Relaxed crystal structures

La11Y12SbO24(O2)12 (Cm), relaxed in r2SCAN:
{"group": "Cm", "cell": {"a": 15.359, "b": 11.931, "c": 13.272, "beta": 123.34}, "sites": [["La", "2a", 0, 0, 0], ["La", "2a", 0.0012, 0, 0.501], ["La", "2a", 0.4993, 0, 0.7485], ["La", "4b", 0.0006, 0.1681, 0.7502], ["La", "4b", 0.4989, 0.1647, 0.0008], ["La", "4b", 0.4985, 0.1658, 0.4955], ["La", "4b", 0.4987, 0.3317, 0.2497], ["Y", "2a", 0.2289, 0, 0.3134], ["Y", "2a", 0.2305, 0, 0.816], ["Y", "2a", 0.73, 0, 0.0643], ["Y", "2a", 0.7342, 0, 0.5702], ["Y", "4b", 0.2305, 0.1668, 0.5645], ["Y", "4b", 0.2297, 0.3336, 0.8137], ["Y", "4b", 0.232, 0.1641, 0.0643], ["Y", "4b", 0.2331, 0.3294, 0.314], ["Sb", "2a", 0.5258, 0, 0.267], ["O", "2a", 0.0509, 0, 0.2042], ["O", "2a", 0.0523, 0, 0.7042], ["O", "2a", 0.1909, 0, 0.1219], ["O", "2a", 0.1934, 0, 0.6214], ["O", "2a", 0.3132, 0, 0.038], ["O", "2a", 0.3231, 0, 0.5509], ["O", "2a", 0.3889, 0, 0.0018], ["O", "2a", 0.3933, 0, 0.5063], ["O", "2a", 0.5527, 0, 0.9532], ["O", "2a", 0.5559, 0, 0.4452], ["O", "2a", 0.6859, 0, 0.368], ["O", "2a", 0.6928, 0, 0.872], ["O", "2a", 0.8219, 0, 0.3039], ["O", "2a", 0.8227, 0, 0.8011], ["O", "2a", 0.8925, 0, 0.26], ["O", "2a", 0.8953, 0, 0.7598], ["O", "4b", 0.0518, 0.3347, 0.7002], ["O", "4b", 0.0534, 0.1671, 0.4546], ["O", "4b", 0.0528, 0.1677, 0.9542], ["O", "4b", 0.0563, 0.3407, 0.2105], ["O", "4b", 0.1912, 0.1666, 0.3719], ["O", "4b", 0.1911, 0.1699, 0.8696], ["O", "4b", 0.1923, 0.3335, 0.1224], ["O", "4b", 0.1926, 0.3352, 0.621], ["O", "4b", 0.3193, 0.1679, 0.3033], ["O", "4b", 0.3223, 0.1681, 0.8011], ["O", "4b", 0.323, 0.3335, 0.0524], ["O", "4b", 0.3225, 0.3352, 0.5503], ["O", "4b", 0.3892, 0.1764, 0.2594], ["O", "4b", 0.3934, 0.1667, 0.758], ["O", "4b", 0.394, 0.332, 0.009], ["O", "4b", 0.3943, 0.3337, 0.5079]]}

La12Y11BiO24(O2)12 (Cm), relaxed in r2SCAN:
{"group": "Cm", "cell": {"a": 15.344, "b": 11.971, "c": 13.352, "beta": 123.41}, "sites": [["La", "2a", 0, 0, 0], ["La", "2a", 0.0015, 0, 0.502], ["La", "2a", 0.4983, 0, 0.7471], ["La", "2a", 0.5006, 0, 0.2509], ["La", "4b", 0.0002, 0.1661, 0.2514], ["La", "4b", 0.0002, 0.1666, 0.7501], ["La", "4b", 0.0004, 0.3334, 0.5002], ["La", "4b", 0.4997, 0.1684, 0.0009], ["Y", "2a", 0.2307, 0, 0.3144], ["Y", "2a", 0.231, 0, 0.8142], ["Y", "2a", 0.7313, 0, 0.5649], ["Y", "4b", 0.231, 0.1646, 0.0637], ["Y", "4b", 0.231, 0.1668, 0.5646], ["Y", "4b", 0.2311, 0.3317, 0.8132], ["Y", "4b", 0.2313, 0.3329, 0.316], ["Bi", "2a", 0.7281, 0, 0.0605], ["O", "2a", 0.0533, 0, 0.2038], ["O", "2a", 0.0535, 0, 0.7052], ["O", "2a", 0.1938, 0, 0.1229], ["O", "2a", 0.1946, 0, 0.6237], ["O", "2a", 0.3228, 0, 0.5527], ["O", "2a", 0.324, 0, 0.0531], ["O", "2a", 0.3941, 0, 0.0087], ["O", "2a", 0.3936, 0, 0.5091], ["O", "2a", 0.5518, 0, 0.9521], ["O", "2a", 0.5538, 0, 0.4546], ["O", "2a", 0.693, 0, 0.869], ["O", "2a", 0.6936, 0, 0.3733], ["O", "2a", 0.8234, 0, 0.8028], ["O", "2a", 0.8271, 0, 0.3089], ["O", "2a", 0.8938, 0, 0.7587], ["O", "2a", 0.9028, 0, 0.2725], ["O", "4b", 0.0531, 0.166, 0.9533], ["O", "4b", 0.0532, 0.3332, 0.2046], ["O", "4b", 0.0544, 0.1677, 0.4555], ["O", "4b", 0.0535, 0.3335, 0.7039], ["O", "4b", 0.1933, 0.1658, 0.8718], ["O", "4b", 0.1926, 0.3286, 0.124], ["O", "4b", 0.1936, 0.1665, 0.3734], ["O", "4b", 0.1944, 0.3333, 0.6234], ["O", "4b", 0.3232, 0.3331, 0.553], ["O", "4b", 0.3237, 0.1658, 0.3045], ["O", "4b", 0.3236, 0.1663, 0.803], ["O", "4b", 0.326, 0.3251, 0.0519], ["O", "4b", 0.3932, 0.1661, 0.2592], ["O", "4b", 0.394, 0.1665, 0.759], ["O", "4b", 0.3941, 0.3325, 0.5097], ["O", "4b", 0.3951, 0.3319, 0.0072]]}

La12Y11GaO24(O2)12 (Cm), relaxed in r2SCAN:
{"group": "Cm", "cell": {"a": 15.373, "b": 11.902, "c": 13.254, "beta": 123.27}, "sites": [["La", "2a", 0, 0, 0], ["La", "2a", 0.0019, 0, 0.5012], ["La", "2a", 0.4917, 0, 0.2449], ["La", "2a", 0.4988, 0, 0.7489], ["La", "4b", 0.4954, 0.1668, 0.4974], ["La", "4b", 0.4961, 0.3353, 0.7472], ["La", "4b", 0.4984, 0.3328, 0.2502], ["La", "4b", 0.4986, 0.1669, 0.0001], ["Y", "2a", 0.2281, 0, 0.3117], ["Y", "2a", 0.2289, 0, 0.8136], ["Y", "2a", 0.7282, 0, 0.0659], ["Y", "4b", 0.2278, 0.1694, 0.062], ["Y", "4b", 0.2306, 0.3338, 0.3218], ["Y", "4b", 0.2307, 0.3393, 0.8124], ["Y", "4b", 0.2322, 0.1679, 0.5633], ["Ga", "2a", 0.6934, 0, 0.5417], ["O", "2a", 0.0508, 0, 0.205], ["O", "2a", 0.0538, 0, 0.7038], ["O", "2a", 0.193, 0, 0.1217], ["O", "2a", 0.1943, 0, 0.6224], ["O", "2a", 0.3196, 0, 0.049], ["O", "2a", 0.3204, 0, 0.5525], ["O", "2a", 0.3899, 0, 0.5071], ["O", "2a", 0.3911, 0, 0.0061], ["O", "2a", 0.5393, 0, 0.4439], ["O", "2a", 0.5505, 0, 0.9527], ["O", "2a", 0.6915, 0, 0.8736], ["O", "2a", 0.6933, 0, 0.397], ["O", "2a", 0.8202, 0, 0.309], ["O", "2a", 0.8295, 0, 0.8146], ["O", "2a", 0.8887, 0, 0.2623], ["O", "2a", 0.8962, 0, 0.7665], ["O", "4b", 0.0523, 0.1689, 0.9539], ["O", "4b", 0.0531, 0.3362, 0.2069], ["O", "4b", 0.054, 0.3343, 0.7025], ["O", "4b", 0.0571, 0.1694, 0.4577], ["O", "4b", 0.1905, 0.1656, 0.3703], ["O", "4b", 0.1911, 0.335, 0.1249], ["O", "4b", 0.1923, 0.1688, 0.8712], ["O", "4b", 0.1939, 0.3586, 0.6127], ["O", "4b", 0.3181, 0.1727, 0.7965], ["O", "4b", 0.3196, 0.167, 0.302], ["O", "4b", 0.3221, 0.3347, 0.0547], ["O", "4b", 0.328, 0.3204, 0.5483], ["O", "4b", 0.3894, 0.1691, 0.257], ["O", "4b", 0.3923, 0.1674, 0.7576], ["O", "4b", 0.392, 0.332, 0.0099], ["O", "4b", 0.3997, 0.3311, 0.5075]]}

La12Y11InO24(O2)12 (Cm), relaxed in r2SCAN:
{"group": "Cm", "cell": {"a": 15.335, "b": 11.907, "c": 13.33, "beta": 123.47}, "sites": [["La", "2a", 0, 0, 0], ["La", "2a", 0.0004, 0, 0.5013], ["La", "2a", 0.4979, 0, 0.7486], ["La", "2a", 0.4995, 0, 0.2498], ["La", "4b", 0.498, 0.3336, 0.2478], ["La", "4b", 0.4992, 0.1655, 0.9989], ["La", "4b", 0.4991, 0.1671, 0.4996], ["La", "4b", 0.4995, 0.333, 0.7502], ["Y", "2a", 0.2298, 0, 0.3134], ["Y", "2a", 0.2304, 0, 0.8137], ["Y", "2a", 0.7297, 0, 0.5647], ["Y", "4b", 0.2296, 0.1672, 0.5624], ["Y", "4b", 0.231, 0.1678, 0.0639], ["Y", "4b", 0.2308, 0.3329, 0.8157], ["Y", "4b", 0.2308, 0.3361, 0.3133], ["In", "2a", 0.7263, 0, 0.0584], ["O", "2a", 0.0522, 0, 0.203], ["O", "2a", 0.0526, 0, 0.7039], ["O", "2a", 0.1933, 0, 0.1225], ["O", "2a", 0.1935, 0, 0.6225], ["O", "2a", 0.3224, 0, 0.0529], ["O", "2a", 0.3221, 0, 0.5514], ["O", "2a", 0.3924, 0, 0.0083], ["O", "2a", 0.3923, 0, 0.5071], ["O", "2a", 0.5488, 0, 0.9492], ["O", "2a", 0.5517, 0, 0.4533], ["O", "2a", 0.6923, 0, 0.3741], ["O", "2a", 0.6945, 0, 0.8773], ["O", "2a", 0.8223, 0, 0.8037], ["O", "2a", 0.8261, 0, 0.3112], ["O", "2a", 0.8805, 0, 0.2473], ["O", "2a", 0.8926, 0, 0.7595], ["O", "4b", 0.0516, 0.1662, 0.4517], ["O", "4b", 0.0532, 0.3336, 0.2026], ["O", "4b", 0.053, 0.3338, 0.704], ["O", "4b", 0.0542, 0.1679, 0.955], ["O", "4b", 0.1923, 0.3331, 0.6226], ["O", "4b", 0.193, 0.1664, 0.8726], ["O", "4b", 0.1928, 0.1672, 0.3716], ["O", "4b", 0.1956, 0.341, 0.1211], ["O", "4b", 0.3215, 0.1685, 0.3007], ["O", "4b", 0.3225, 0.1665, 0.8028], ["O", "4b", 0.323, 0.3328, 0.0504], ["O", "4b", 0.3228, 0.3335, 0.5538], ["O", "4b", 0.3918, 0.1672, 0.7574], ["O", "4b", 0.3929, 0.1669, 0.2579], ["O", "4b", 0.3929, 0.333, 0.5093], ["O", "4b", 0.3945, 0.3319, 0.008]]}

La12Y11AlO24(O2)12 (Cm), relaxed in r2SCAN:
{"group": "Cm", "cell": {"a": 15.355, "b": 11.916, "c": 13.224, "beta": 123.5}, "sites": [["La", "2a", 0, 0, 0], ["La", "2a", 0.0011, 0, 0.4967], ["La", "2a", 0.4965, 0, 0.248], ["La", "2a", 0.4992, 0, 0.7463], ["La", "4b", 0.0004, 0.1652, 0.2503], ["La", "4b", 0.0008, 0.332, 0.4985], ["La", "4b", 0.0037, 0.3349, 0.0042], ["La", "4b", 0.4998, 0.333, 0.7483], ["Y", "2a", 0.2691, 0, 0.9338], ["Y", "2a", 0.2709, 0, 0.436], ["Y", "2a", 0.7704, 0, 0.6833], ["Y", "4b", 0.2667, 0.1677, 0.1851], ["Y", "4b", 0.2668, 0.3336, 0.4246], ["Y", "4b", 0.2686, 0.3388, 0.9387], ["Y", "4b", 0.2711, 0.1682, 0.6869], ["Al", "2a", 0.7939, 0, 0.1928], ["O", "2a", 0.1058, 0, 0.7402], ["O", "2a", 0.1074, 0, 0.2412], ["O", "2a", 0.1767, 0, 0.6966], ["O", "2a", 0.1781, 0, 0.1975], ["O", "2a", 0.3039, 0, 0.1263], ["O", "2a", 0.3081, 0, 0.628], ["O", "2a", 0.4448, 0, 0.0443], ["O", "2a", 0.4502, 0, 0.5455], ["O", "2a", 0.6106, 0, 0.4872], ["O", "2a", 0.6436, 0, 0.0421], ["O", "2a", 0.6686, 0, 0.9479], ["O", "2a", 0.6797, 0, 0.4411], ["O", "2a", 0.7973, 0, 0.3381], ["O", "2a", 0.8055, 0, 0.8754], ["O", "2a", 0.9466, 0, 0.2944], ["O", "2a", 0.948, 0, 0.7956], ["O", "4b", 0.0959, 0.3316, 0.2414], ["O", "4b", 0.1062, 0.1669, 0.9902], ["O", "4b", 0.1078, 0.3338, 0.7406], ["O", "4b", 0.1085, 0.1669, 0.4906], ["O", "4b", 0.1673, 0.3089, 0.2029], ["O", "4b", 0.1769, 0.3344, 0.6947], ["O", "4b", 0.179, 0.1661, 0.4464], ["O", "4b", 0.18, 0.1715, 0.9508], ["O", "4b", 0.3062, 0.3558, 0.1355], ["O", "4b", 0.3066, 0.1681, 0.8775], ["O", "4b", 0.3079, 0.3334, 0.625], ["O", "4b", 0.3105, 0.1646, 0.3806], ["O", "4b", 0.442, 0.1688, 0.2919], ["O", "4b", 0.4441, 0.3373, 0.5402], ["O", "4b", 0.4451, 0.3336, 0.0452], ["O", "4b", 0.4496, 0.1656, 0.7982]]}

La12Y11ScO24(O2)12 (Cm), relaxed in r2SCAN:
{"group": "Cm", "cell": {"a": 15.309, "b": 11.906, "c": 13.309, "beta": 123.49}, "sites": [["La", "2a", 0, 0, 0], ["La", "2a", 0.0002, 0, 0.5008], ["La", "2a", 0.4998, 0, 0.2502], ["La", "2a", 0.5006, 0, 0.7506], ["La", "4b", 0.0012, 0.1653, 0.7501], ["La", "4b", 0.4977, 0.1658, 0.9977], ["La", "4b", 0.4998, 0.167, 0.5005], ["La", "4b", 0.4998, 0.333, 0.2502], ["Y", "2a", 0.2302, 0, 0.315], ["Y", "2a", 0.7306, 0, 0.064], ["Y", "2a", 0.7308, 0, 0.5641], ["Y", "4b", 0.2302, 0.3331, 0.313], ["Y", "4b", 0.2311, 0.1642, 0.0628], ["Y", "4b", 0.2316, 0.1667, 0.5672], ["Y", "4b", 0.2316, 0.3316, 0.8144], ["Sc", "2a", 0.2237, 0, 0.8075], ["O", "2a", 0.0523, 0, 0.2037], ["O", "2a", 0.0574, 0, 0.7054], ["O", "2a", 0.1931, 0, 0.124], ["O", "2a", 0.1948, 0, 0.6316], ["O", "2a", 0.3223, 0, 0.5546], ["O", "2a", 0.3246, 0, 0.0572], ["O", "2a", 0.3814, 0, 0.9963], ["O", "2a", 0.3925, 0, 0.5101], ["O", "2a", 0.5526, 0, 0.4537], ["O", "2a", 0.5532, 0, 0.9535], ["O", "2a", 0.6936, 0, 0.3727], ["O", "2a", 0.6943, 0, 0.8728], ["O", "2a", 0.8233, 0, 0.3027], ["O", "2a", 0.8232, 0, 0.8025], ["O", "2a", 0.8936, 0, 0.2583], ["O", "2a", 0.8939, 0, 0.7587], ["O", "4b", 0.052, 0.3338, 0.2023], ["O", "4b", 0.0536, 0.1661, 0.4548], ["O", "4b", 0.0537, 0.1666, 0.953], ["O", "4b", 0.0546, 0.3322, 0.7054], ["O", "4b", 0.1931, 0.1669, 0.3735], ["O", "4b", 0.1935, 0.3335, 0.623], ["O", "4b", 0.1935, 0.3329, 0.1222], ["O", "4b", 0.1956, 0.1574, 0.8697], ["O", "4b", 0.3223, 0.1654, 0.8011], ["O", "4b", 0.3218, 0.3311, 0.0506], ["O", "4b", 0.3232, 0.1665, 0.3041], ["O", "4b", 0.3234, 0.3336, 0.5539], ["O", "4b", 0.3931, 0.1669, 0.2592], ["O", "4b", 0.3932, 0.3339, 0.5089], ["O", "4b", 0.3936, 0.3331, 0.0083], ["O", "4b", 0.3946, 0.1675, 0.759]]}

La11LuY12O24(O2)12 (Cm), relaxed in r2SCAN:
{"group": "Cm", "cell": {"a": 15.285, "b": 11.872, "c": 13.321, "beta": 123.46}, "sites": [["La", "2a", 0, 0, 0], ["La", "2a", 0.0002, 0, 0.4987], ["La", "2a", 0.5005, 0, 0.7492], ["La", "4b", 0.0012, 0.1665, 0.7511], ["La", "4b", 0.4997, 0.1647, 0.0018], ["La", "4b", 0.4999, 0.1654, 0.4972], ["La", "4b", 0.4996, 0.3304, 0.249], ["Lu", "2a", 0.5074, 0, 0.2576], ["Y", "2a", 0.2308, 0, 0.3126], ["Y", "2a", 0.2315, 0, 0.8113], ["Y", "2a", 0.731, 0, 0.0638], ["Y", "2a", 0.7307, 0, 0.5618], ["Y", "4b", 0.2296, 0.3357, 0.3134], ["Y", "4b", 0.2312, 0.1676, 0.5625], ["Y", "4b", 0.2313, 0.3329, 0.8134], ["Y", "4b", 0.2335, 0.1646, 0.0667], ["O", "2a", 0.0525, 0, 0.2035], ["O", "2a", 0.0531, 0, 0.7017], ["O", "2a", 0.1928, 0, 0.1218], ["O", "2a", 0.1942, 0, 0.6207], ["O", "2a", 0.3227, 0, 0.5504], ["O", "2a", 0.3424, 0, 0.0717], ["O", "2a", 0.3923, 0, 0.0028], ["O", "2a", 0.3938, 0, 0.5072], ["O", "2a", 0.5517, 0, 0.4432], ["O", "2a", 0.5535, 0, 0.952], ["O", "2a", 0.6905, 0, 0.3704], ["O", "2a", 0.6945, 0, 0.8726], ["O", "2a", 0.8232, 0, 0.3024], ["O", "2a", 0.8234, 0, 0.803], ["O", "2a", 0.8932, 0, 0.7579], ["O", "2a", 0.8937, 0, 0.2583], ["O", "4b", 0.049, 0.3445, 0.2055], ["O", "4b", 0.0534, 0.1674, 0.4522], ["O", "4b", 0.0535, 0.1672, 0.954], ["O", "4b", 0.054, 0.3328, 0.7027], ["O", "4b", 0.1927, 0.1688, 0.3696], ["O", "4b", 0.1932, 0.3331, 0.1239], ["O", "4b", 0.1935, 0.3346, 0.6213], ["O", "4b", 0.1957, 0.1641, 0.8748], ["O", "4b", 0.3234, 0.1672, 0.8015], ["O", "4b", 0.3228, 0.333, 0.0533], ["O", "4b", 0.3238, 0.3338, 0.5519], ["O", "4b", 0.3249, 0.1642, 0.3008], ["O", "4b", 0.3934, 0.3321, 0.0093], ["O", "4b", 0.3933, 0.333, 0.5065], ["O", "4b", 0.3936, 0.1668, 0.757], ["O", "4b", 0.3975, 0.159, 0.2589]]}
